Relaxed structures: Fd-3m LiZn(110) on Fm-3m Cu(110)

1 cell of LiZn(110) on 3 of Cu(110), with [1-10] along [1-1-2]; the film is strained by +1.7% and +1.7% in the plane and −0.8% along its normal. The learned potential PET-MAD placed the film on the substrate, for up to three pairs of terminations. DFT then relaxed up to 6 Å on each side of the interface, with the rest of the substrate held and the rest of the film rigid, and the same atoms of each slab alone.

The interface (30 Cu, 12 Li and 12 Zn atoms), relaxed in r2SCAN+rVV10:
54
Lattice="2.5239 3.5694 0 -5.0479 3.5694 0 0 0 38.4" pbc="T T F"
Cu -1.258 1.783 7.423
Cu -3.782 5.352 7.423
Cu -1.258 5.352 7.423
Cu -5.044 3.568 8.558
Cu -2.52 3.568 8.558
Cu 0.004 3.568 8.558
Cu -1.257 1.785 9.855
Cu -3.781 5.354 9.855
Cu -1.257 5.354 9.855
Cu -5.046 3.569 11.09
Cu -2.523 3.569 11.09
Cu 0.001 3.569 11.09
Cu -1.262 1.785 12.328
Cu 1.262 1.785 12.328
Cu -1.262 5.354 12.328
Cu -5.046 3.568 13.578
Cu -2.525 3.57 13.584
Cu -0.004 3.572 13.578
Cu -1.265 1.785 14.832
Cu 1.261 1.787 14.832
Cu -1.264 5.356 14.847
Cu 0.001 0.009 16.065
Cu -2.527 3.572 16.086
Cu -0.006 3.565 16.064
Cu -1.278 1.774 17.353
Cu 1.274 1.803 17.354
Cu -1.265 5.357 17.383
Cu 0.014 0.045 18.526
Cu -0.018 3.535 18.525
Cu -2.527 3.571 18.564
Li -1.316 1.523 20.155
Li 1.315 2.077 20.16
Zn -3.799 3.072 20.582
Zn -1.254 4.11 20.572
Zn -0.032 0.512 22.536
Zn 0.039 3.116 22.532
Li -2.472 2.203 22.596
Li -2.567 4.99 22.596
Li -1.242 1.364 24.728
Li 1.257 2.28 24.727
Zn -3.794 3.168 24.661
Zn -1.238 4.04 24.662
Zn 0.034 0.463 26.817
Li -2.549 2.289 26.782
Zn -0.019 3.177 26.816
Li -2.482 4.92 26.78
Li -1.328 1.42 28.788
Li 1.342 2.211 28.783
Zn -3.747 3.129 28.972
Zn -1.296 4.073 28.974
Zn -0.105 0.558 30.837
Zn 0.116 3.078 30.831
Li -2.401 2.184 31.129
Li -2.638 5.026 31.131

The strained slab of Fd-3m LiZn(110) alone (12 Li and 12 Zn atoms), relaxed in r2SCAN+rVV10:
24
Lattice="2.5239 3.5694 0 -5.0479 3.5694 0 0 0 24" pbc="T T F"
Li -1.377 1.475 6.593
Li 1.396 2.191 6.594
Zn -3.669 3.095 6.907
Zn -1.359 4.139 6.905
Zn 0.049 3.142 8.75
Zn -0.03 0.521 8.75
Li -2.596 5.013 8.949
Li -2.431 2.219 8.95
Zn -3.822 3.205 10.922
Zn -1.203 4.031 10.921
Li -1.204 1.355 11.003
Li 1.227 2.312 11.002
Li -2.544 2.304 13.022
Li -2.477 4.935 13.02
Zn 0.039 0.478 13.057
Zn -0.014 3.192 13.056
Li -1.323 1.435 15.028
Li 1.347 2.225 15.024
Zn -3.742 3.144 15.212
Zn -1.291 4.088 15.214
Zn -0.1 0.573 17.077
Zn 0.121 3.093 17.071
Li -2.396 2.199 17.369
Li -2.633 5.041 17.372
